Relaxed structures from a DFT study of AlCl3 adsorbed on bare ZrN(100)

They can include metastable forms and reference structures, such as a clean host or a free molecule. Learned potentials proposed many of the starting structures, and made any amorphous part.

A slab (1 Al, 3 Cl, 52 N and 52 Zr atoms), relaxed in r2SCAN+rVV10 with the first 52 atoms held:
108
Lattice="11.6696 0 0 0 11.6696 0 0 0 28" pbc="T T F"
N 0 0 5
Zr 2.244 0.449 5
N 4.488 0.898 5
Zr 6.732 1.347 5
N 8.977 1.795 5
Zr 11.221 2.244 5
N 1.795 2.693 5
Zr 4.04 3.142 5
N 6.284 3.591 5
Zr 8.528 4.04 5
N 10.772 4.488 5
Zr 1.347 4.937 5
N 3.591 5.386 5
Zr 5.835 5.835 5
N 8.079 6.284 5
Zr 10.323 6.732 5
N 0.898 7.181 5
Zr 3.142 7.63 5
N 5.386 8.079 5
Zr 7.63 8.528 5
N 9.874 8.977 5
Zr 0.449 9.425 5
N 2.693 9.874 5
Zr 4.937 10.323 5
N 7.181 10.772 5
Zr 9.425 11.221 5
Zr 0 0 7.289
N 2.244 0.449 7.289
Zr 4.488 0.898 7.289
N 6.732 1.347 7.289
Zr 8.977 1.795 7.289
N 11.221 2.244 7.289
Zr 1.795 2.693 7.289
N 4.04 3.142 7.289
Zr 6.284 3.591 7.289
N 8.528 4.04 7.289
Zr 10.772 4.488 7.289
N 1.347 4.937 7.289
Zr 3.591 5.386 7.289
N 5.835 5.835 7.289
Zr 8.079 6.284 7.289
N 10.323 6.732 7.289
Zr 0.898 7.181 7.289
N 3.142 7.63 7.289
Zr 5.386 8.079 7.289
N 7.63 8.528 7.289
Zr 9.874 8.977 7.289
N 0.449 9.425 7.289
Zr 2.693 9.874 7.289
N 4.937 10.323 7.289
Zr 7.181 10.772 7.289
N 9.425 11.221 7.289
Zr 2.265 0.438 9.575
N 4.492 0.892 9.64
Zr 6.721 1.328 9.576
N 8.97 1.792 9.613
Zr 11.225 2.25 9.578
N 1.801 2.683 9.612
Zr 4.04 3.126 9.577
N 6.281 3.586 9.613
Zr 8.533 4.038 9.579
N 10.773 4.487 9.603
Zr 1.343 4.935 9.58
N 3.593 5.386 9.621
Zr 5.835 5.849 9.583
N 8.075 6.292 9.616
Zr 10.32 6.723 9.578
N 0.905 7.182 9.612
Zr 3.156 7.647 9.577
Zr 7.606 8.534 9.575
N 9.874 8.975 9.613
Zr 0.467 9.426 9.573
N 2.699 9.873 9.622
N 7.177 10.766 9.622
Zr 9.408 11.218 9.572
N 0 11.668 9.615
N 5.382 8.09 9.654
Zr 4.939 10.317 9.657
Zr 11.655 0.002 11.772
N 2.229 0.456 11.848
N 6.748 1.357 11.85
Zr 8.981 1.806 11.774
Zr 1.789 2.691 11.774
Zr 6.289 3.599 11.774
Zr 10.774 4.486 11.775
Zr 3.583 5.371 11.78
Zr 8.091 6.276 11.78
Zr 0.897 7.169 11.774
N 3.131 7.605 11.842
N 7.647 8.508 11.839
Zr 9.885 8.967 11.772
Zr 4.487 0.934 11.904
N 11.226 2.246 11.911
N 4.037 3.143 11.894
N 8.534 4.035 11.914
N 1.343 4.935 11.914
N 5.837 5.827 11.924
N 10.319 6.725 11.909
Zr 5.395 8.008 11.912
N 0.422 9.415 11.869
Zr 2.603 9.863 11.873
Zr 7.27 10.791 11.874
N 9.453 11.225 11.868
N 4.928 10.36 11.983
Al 4.999 10.006 13.964
Cl 4.549 0.611 14.507
Cl 2.568 9.727 14.457
Cl 7.359 10.681 14.457

A slab (52 N and 52 Zr atoms), relaxed in r2SCAN+rVV10 with the first 52 atoms held:
104
Lattice="11.6696 0 0 0 11.6696 0 0 0 24" pbc="T T F"
N 0 0 5
Zr 2.244 0.449 5
N 4.488 0.898 5
Zr 6.732 1.347 5
N 8.977 1.795 5
Zr 11.221 2.244 5
N 1.795 2.693 5
Zr 4.04 3.142 5
N 6.284 3.591 5
Zr 8.528 4.04 5
N 10.772 4.488 5
Zr 1.347 4.937 5
N 3.591 5.386 5
Zr 5.835 5.835 5
N 8.079 6.284 5
Zr 10.323 6.732 5
N 0.898 7.181 5
Zr 3.142 7.63 5
N 5.386 8.079 5
Zr 7.63 8.528 5
N 9.874 8.977 5
Zr 0.449 9.425 5
N 2.693 9.874 5
Zr 4.937 10.323 5
N 7.181 10.772 5
Zr 9.425 11.221 5
Zr 0 0 7.289
N 2.244 0.449 7.289
Zr 4.488 0.898 7.289
N 6.732 1.347 7.289
Zr 8.977 1.795 7.289
N 11.221 2.244 7.289
Zr 1.795 2.693 7.289
N 4.04 3.142 7.289
Zr 6.284 3.591 7.289
N 8.528 4.04 7.289
Zr 10.772 4.488 7.289
N 1.347 4.937 7.289
Zr 3.591 5.386 7.289
N 5.835 5.835 7.289
Zr 8.079 6.284 7.289
N 10.323 6.732 7.289
Zr 0.898 7.181 7.289
N 3.142 7.63 7.289
Zr 5.386 8.079 7.289
N 7.63 8.528 7.289
Zr 9.874 8.977 7.289
N 0.449 9.425 7.289
Zr 2.693 9.874 7.289
N 4.937 10.323 7.289
Zr 7.181 10.772 7.289
N 9.425 11.221 7.289
N 0 0 9.611
Zr 2.244 0.449 9.581
N 4.488 0.898 9.61
Zr 6.732 1.347 9.581
N 8.977 1.795 9.611
Zr 11.221 2.244 9.581
N 1.795 2.693 9.61
Zr 4.04 3.142 9.581
N 6.284 3.591 9.61
Zr 8.528 4.039 9.581
N 10.772 4.489 9.611
Zr 1.347 4.937 9.581
N 3.591 5.386 9.611
Zr 5.835 5.835 9.581
N 8.079 6.284 9.611
Zr 10.323 6.733 9.581
N 0.898 7.181 9.611
Zr 3.142 7.63 9.581
N 5.386 8.079 9.611
Zr 7.63 8.528 9.581
N 9.874 8.977 9.61
Zr 0.449 9.425 9.581
N 2.693 9.874 9.611
Zr 4.937 10.323 9.581
N 7.181 10.772 9.611
Zr 9.426 11.22 9.581
Zr 0 0 11.776
Zr 4.488 0.898 11.776
Zr 8.977 1.796 11.777
Zr 1.795 2.693 11.776
Zr 6.284 3.591 11.776
Zr 10.772 4.488 11.776
Zr 3.591 5.386 11.777
Zr 8.079 6.283 11.776
Zr 0.898 7.181 11.776
Zr 5.386 8.079 11.777
Zr 9.874 8.977 11.776
Zr 2.693 9.874 11.776
Zr 7.181 10.772 11.776
N 2.244 0.449 11.917
N 6.733 1.347 11.917
N 11.221 2.244 11.917
N 4.04 3.142 11.917
N 8.528 4.04 11.917
N 1.347 4.937 11.916
N 5.835 5.835 11.916
N 10.323 6.732 11.916
N 3.142 7.63 11.917
N 7.63 8.528 11.916
N 0.449 9.426 11.916
N 4.937 10.323 11.917
N 9.425 11.221 11.916

A slab (1 Al, 3 Cl, 52 N and 52 Zr atoms), relaxed in rev-vdW-DF2 with the first 52 atoms held:
108
Lattice="11.6754 0 0 0 11.6754 0 0 0 28.014" pbc="T T F"
N 0 0 5.003
Zr 2.245 0.449 5.003
N 4.49 0.898 5.003
Zr 6.735 1.348 5.003
N 8.982 1.796 5.003
Zr 11.227 2.245 5.003
N 1.796 2.694 5.003
Zr 4.042 3.144 5.003
N 6.287 3.593 5.003
Zr 8.532 4.042 5.003
N 10.777 4.49 5.003
Zr 1.348 4.939 5.003
N 3.593 5.389 5.003
Zr 5.838 5.838 5.003
N 8.083 6.287 5.003
Zr 10.328 6.735 5.003
N 0.898 7.185 5.003
Zr 3.144 7.634 5.003
N 5.389 8.083 5.003
Zr 7.634 8.532 5.003
N 9.879 8.982 5.003
Zr 0.449 9.43 5.003
N 2.694 9.879 5.003
Zr 4.939 10.328 5.003
N 7.185 10.777 5.003
Zr 9.43 11.227 5.003
Zr 0 0 7.293
N 2.245 0.449 7.293
Zr 4.49 0.898 7.293
N 6.735 1.348 7.293
Zr 8.982 1.796 7.293
N 11.227 2.245 7.293
Zr 1.796 2.694 7.293
N 4.042 3.144 7.293
Zr 6.287 3.593 7.293
N 8.532 4.042 7.293
Zr 10.777 4.49 7.293
N 1.348 4.939 7.293
Zr 3.593 5.389 7.293
N 5.838 5.838 7.293
Zr 8.083 6.287 7.293
N 10.328 6.735 7.293
Zr 0.898 7.185 7.293
N 3.144 7.634 7.293
Zr 5.389 8.083 7.293
N 7.634 8.532 7.293
Zr 9.879 8.982 7.293
N 0.449 9.43 7.293
Zr 2.694 9.879 7.293
N 4.939 10.328 7.293
Zr 7.185 10.777 7.293
N 9.43 11.227 7.293
N 0.004 0.004 9.618
Zr 2.252 0.463 9.587
N 4.49 0.891 9.59
Zr 6.722 1.356 9.586
N 8.981 1.797 9.618
Zr 11.24 2.247 9.587
N 1.795 2.696 9.617
N 6.289 3.59 9.617
Zr 8.518 4.041 9.587
N 10.774 4.491 9.613
Zr 1.353 4.931 9.576
N 3.595 5.386 9.613
Zr 5.839 5.824 9.576
N 8.08 6.287 9.611
Zr 10.328 6.743 9.577
N 0.899 7.181 9.612
Zr 3.141 7.628 9.579
N 5.389 8.083 9.614
Zr 7.641 8.532 9.576
N 9.88 8.984 9.611
Zr 0.443 9.433 9.577
N 2.694 9.88 9.612
Zr 4.939 10.341 9.578
N 7.184 10.782 9.612
Zr 9.43 11.223 9.577
Zr 4.044 3.131 9.67
Zr 4.507 0.798 11.812
Zr 8.991 1.792 11.781
Zr 1.717 2.7 11.83
Zr 6.359 3.618 11.831
Zr 10.763 4.501 11.776
Zr 3.582 5.457 11.78
Zr 8.082 6.302 11.775
Zr 0.888 7.185 11.774
Zr 5.394 8.092 11.773
Zr 9.88 8.985 11.78
Zr 2.685 9.864 11.775
Zr 7.199 10.777 11.775
Zr 0.002 11.669 11.78
N 2.233 0.435 11.887
N 6.753 1.341 11.888
N 11.215 2.247 11.919
N 8.541 4.052 11.918
N 1.335 4.96 11.872
N 5.841 5.857 11.871
N 10.327 6.746 11.911
N 3.141 7.634 11.915
N 7.64 8.534 11.912
N 0.442 9.431 11.913
N 4.947 10.303 11.89
N 9.431 11.223 11.913
N 4.042 3.133 12.101
Al 4.091 2.891 13.944
Cl 4.506 0.814 14.557
Cl 2.078 3.271 14.688
Cl 5.805 4.014 14.687

A slab (1 Al, 3 Cl, 52 N and 52 Zr atoms), relaxed in vdW-DF2 with the first 52 atoms held:
108
Lattice="11.9497 0 0 0 11.9497 0 0 0 28.672" pbc="T T F"
N 0 0 5.12
Zr 2.298 0.46 5.12
N 4.596 0.92 5.12
Zr 6.894 1.379 5.12
N 9.192 1.838 5.12
Zr 11.49 2.298 5.12
N 1.838 2.758 5.12
Zr 4.137 3.217 5.12
N 6.435 3.677 5.12
Zr 8.733 4.137 5.12
N 11.03 4.596 5.12
Zr 1.379 5.056 5.12
N 3.677 5.515 5.12
Zr 5.975 5.975 5.12
N 8.273 6.435 5.12
Zr 10.571 6.894 5.12
N 0.92 7.353 5.12
Zr 3.217 7.813 5.12
N 5.515 8.273 5.12
Zr 7.813 8.733 5.12
N 10.111 9.192 5.12
Zr 0.46 9.651 5.12
N 2.758 10.111 5.12
Zr 5.056 10.571 5.12
N 7.353 11.03 5.12
Zr 9.651 11.49 5.12
Zr 0 0 7.464
N 2.298 0.46 7.464
Zr 4.596 0.92 7.464
N 6.894 1.379 7.464
Zr 9.192 1.838 7.464
N 11.49 2.298 7.464
Zr 1.838 2.758 7.464
N 4.137 3.217 7.464
Zr 6.435 3.677 7.464
N 8.733 4.137 7.464
Zr 11.03 4.596 7.464
N 1.379 5.056 7.464
Zr 3.677 5.515 7.464
N 5.975 5.975 7.464
Zr 8.273 6.435 7.464
N 10.571 6.894 7.464
Zr 0.92 7.353 7.464
N 3.217 7.813 7.464
Zr 5.515 8.273 7.464
N 7.813 8.733 7.464
Zr 10.111 9.192 7.464
N 0.46 9.651 7.464
Zr 2.758 10.111 7.464
N 5.056 10.571 7.464
Zr 7.353 11.03 7.464
N 9.651 11.49 7.464
Zr 2.307 0.478 9.82
N 4.595 0.911 9.83
Zr 6.876 1.39 9.819
Zr 11.507 2.3 9.817
Zr 8.715 4.137 9.817
Zr 1.387 5.045 9.807
Zr 5.975 5.958 9.806
Zr 10.571 6.904 9.803
Zr 3.214 7.805 9.808
Zr 7.823 8.733 9.802
Zr 0.451 9.655 9.803
Zr 5.055 10.588 9.807
Zr 9.652 11.485 9.803
N 0.005 0.005 9.86
N 9.192 1.84 9.861
N 1.837 2.759 9.856
Zr 4.139 3.204 9.918
N 6.437 3.673 9.856
N 11.026 4.597 9.853
N 3.68 5.515 9.851
N 8.269 6.436 9.851
N 0.919 7.349 9.853
N 5.515 8.274 9.856
N 10.112 9.196 9.852
N 2.757 10.112 9.853
N 7.354 11.037 9.853
Zr 4.612 0.8 12.106
Zr 9.209 1.831 12.07
Zr 1.742 2.771 12.12
Zr 6.522 3.709 12.121
Zr 11.006 4.61 12.064
N 1.364 5.077 12.141
Zr 3.666 5.601 12.068
N 5.98 5.997 12.14
Zr 8.272 6.458 12.063
Zr 0.904 7.35 12.064
Zr 5.524 8.289 12.062
Zr 10.114 9.197 12.072
Zr 2.742 10.086 12.063
Zr 7.376 11.03 12.063
Zr 0.005 11.939 12.07
N 2.284 0.442 12.154
N 6.914 1.372 12.155
N 11.479 2.3 12.191
N 8.739 4.149 12.19
N 10.568 6.907 12.177
N 3.214 7.813 12.184
N 7.822 8.736 12.178
N 0.451 9.652 12.18
N 5.064 10.547 12.161
N 9.654 11.486 12.18
N 4.137 3.205 12.452
Al 4.182 2.99 14.304
Cl 4.599 0.882 14.911
Cl 2.164 3.384 15.082
Cl 5.903 4.118 15.076

A slab (52 N and 52 Zr atoms), relaxed in rev-vdW-DF2 with the first 52 atoms held:
104
Lattice="11.6754 0 0 0 11.6754 0 0 0 28.014" pbc="T T F"
N 0 0 5.003
Zr 2.245 0.449 5.003
N 4.49 0.898 5.003
Zr 6.735 1.348 5.003
N 8.982 1.796 5.003
Zr 11.227 2.245 5.003
N 1.796 2.694 5.003
Zr 4.042 3.144 5.003
N 6.287 3.593 5.003
Zr 8.532 4.042 5.003
N 10.777 4.49 5.003
Zr 1.348 4.939 5.003
N 3.593 5.389 5.003
Zr 5.838 5.838 5.003
N 8.083 6.287 5.003
Zr 10.328 6.735 5.003
N 0.898 7.185 5.003
Zr 3.144 7.634 5.003
N 5.389 8.083 5.003
Zr 7.634 8.532 5.003
N 9.879 8.982 5.003
Zr 0.449 9.43 5.003
N 2.694 9.879 5.003
Zr 4.939 10.328 5.003
N 7.185 10.777 5.003
Zr 9.43 11.227 5.003
Zr 0 0 7.293
N 2.245 0.449 7.293
Zr 4.49 0.898 7.293
N 6.735 1.348 7.293
Zr 8.982 1.796 7.293
N 11.227 2.245 7.293
Zr 1.796 2.694 7.293
N 4.042 3.144 7.293
Zr 6.287 3.593 7.293
N 8.532 4.042 7.293
Zr 10.777 4.49 7.293
N 1.348 4.939 7.293
Zr 3.593 5.389 7.293
N 5.838 5.838 7.293
Zr 8.083 6.287 7.293
N 10.328 6.735 7.293
Zr 0.898 7.185 7.293
N 3.144 7.634 7.293
Zr 5.389 8.083 7.293
N 7.634 8.532 7.293
Zr 9.879 8.982 7.293
N 0.449 9.43 7.293
Zr 2.694 9.879 7.293
N 4.939 10.328 7.293
Zr 7.185 10.777 7.293
N 9.43 11.227 7.293
N 0 0 9.614
Zr 2.245 0.449 9.583
N 4.49 0.898 9.614
Zr 6.736 1.347 9.583
N 8.981 1.796 9.614
Zr 11.226 2.245 9.583
N 1.796 2.694 9.614
Zr 4.042 3.143 9.583
N 6.287 3.592 9.614
Zr 8.532 4.042 9.583
N 10.777 4.49 9.614
Zr 1.347 4.94 9.583
N 3.593 5.389 9.614
Zr 5.838 5.838 9.583
N 8.083 6.287 9.614
Zr 10.328 6.736 9.583
N 0.898 7.185 9.614
Zr 3.143 7.634 9.583
N 5.389 8.083 9.614
Zr 7.634 8.532 9.583
N 9.879 8.981 9.614
Zr 0.449 9.43 9.583
N 2.694 9.879 9.614
Zr 4.94 10.329 9.583
N 7.185 10.777 9.614
Zr 9.43 11.226 9.583
Zr 0 0 11.782
Zr 4.49 0.898 11.782
Zr 8.981 1.796 11.782
Zr 1.796 2.694 11.782
Zr 6.287 3.593 11.782
Zr 10.777 4.49 11.782
Zr 3.593 5.389 11.782
Zr 8.083 6.287 11.782
Zr 0.898 7.185 11.782
Zr 5.389 8.083 11.782
Zr 9.879 8.981 11.782
Zr 2.694 9.879 11.781
Zr 7.185 10.777 11.782
N 2.245 0.449 11.918
N 6.736 1.347 11.918
N 11.226 2.245 11.918
N 4.041 3.143 11.918
N 8.532 4.042 11.918
N 1.347 4.939 11.918
N 5.838 5.838 11.918
N 10.329 6.736 11.918
N 3.143 7.634 11.918
N 7.634 8.532 11.918
N 0.449 9.43 11.918
N 4.939 10.328 11.918
N 9.43 11.226 11.918

A slab (52 N and 52 Zr atoms), relaxed in vdW-DF2 with the first 52 atoms held:
104
Lattice="11.9497 0 0 0 11.9497 0 0 0 28.672" pbc="T T F"
N 0 0 5.12
Zr 2.298 0.46 5.12
N 4.596 0.92 5.12
Zr 6.894 1.379 5.12
N 9.192 1.838 5.12
Zr 11.49 2.298 5.12
N 1.838 2.758 5.12
Zr 4.137 3.217 5.12
N 6.435 3.677 5.12
Zr 8.733 4.137 5.12
N 11.03 4.596 5.12
Zr 1.379 5.056 5.12
N 3.677 5.515 5.12
Zr 5.975 5.975 5.12
N 8.273 6.435 5.12
Zr 10.571 6.894 5.12
N 0.92 7.353 5.12
Zr 3.217 7.813 5.12
N 5.515 8.273 5.12
Zr 7.813 8.733 5.12
N 10.111 9.192 5.12
Zr 0.46 9.651 5.12
N 2.758 10.111 5.12
Zr 5.056 10.571 5.12
N 7.353 11.03 5.12
Zr 9.651 11.49 5.12
Zr 0 0 7.464
N 2.298 0.46 7.464
Zr 4.596 0.92 7.464
N 6.894 1.379 7.464
Zr 9.192 1.838 7.464
N 11.49 2.298 7.464
Zr 1.838 2.758 7.464
N 4.137 3.217 7.464
Zr 6.435 3.677 7.464
N 8.733 4.137 7.464
Zr 11.03 4.596 7.464
N 1.379 5.056 7.464
Zr 3.677 5.515 7.464
N 5.975 5.975 7.464
Zr 8.273 6.435 7.464
N 10.571 6.894 7.464
Zr 0.92 7.353 7.464
N 3.217 7.813 7.464
Zr 5.515 8.273 7.464
N 7.813 8.733 7.464
Zr 10.111 9.192 7.464
N 0.46 9.651 7.464
Zr 2.758 10.111 7.464
N 5.056 10.571 7.464
Zr 7.353 11.03 7.464
N 9.651 11.49 7.464
Zr 2.298 0.46 9.813
Zr 6.894 1.379 9.813
Zr 11.49 2.298 9.814
Zr 4.137 3.217 9.813
Zr 8.733 4.136 9.813
Zr 1.379 5.056 9.813
Zr 5.975 5.975 9.813
Zr 10.571 6.894 9.813
Zr 3.217 7.813 9.813
Zr 7.813 8.733 9.813
Zr 0.46 9.652 9.813
Zr 5.056 10.571 9.813
Zr 9.652 11.49 9.813
N 0 0 9.861
N 4.596 0.919 9.861
N 9.192 1.838 9.861
N 1.839 2.758 9.861
N 6.434 3.677 9.861
N 11.03 4.596 9.861
N 3.677 5.515 9.861
N 8.273 6.434 9.861
N 0.919 7.354 9.861
N 5.515 8.273 9.861
N 10.111 9.192 9.861
N 2.758 10.111 9.861
N 7.354 11.031 9.861
Zr 0 0 12.077
Zr 4.596 0.919 12.077
Zr 9.192 1.838 12.077
Zr 1.838 2.758 12.077
Zr 6.434 3.677 12.077
Zr 11.031 4.596 12.077
Zr 3.677 5.515 12.077
Zr 8.273 6.435 12.077
Zr 0.919 7.353 12.077
Zr 5.515 8.273 12.077
Zr 10.111 9.192 12.077
Zr 2.758 10.111 12.077
Zr 7.354 11.03 12.077
N 2.298 0.46 12.184
N 6.894 1.379 12.184
N 11.49 2.298 12.184
N 4.136 3.217 12.184
N 8.732 4.136 12.184
N 1.379 5.056 12.184
N 5.975 5.975 12.184
N 10.571 6.894 12.184
N 3.217 7.813 12.184
N 7.813 8.733 12.184
N 0.46 9.652 12.184
N 5.056 10.571 12.184
N 9.652 11.49 12.184
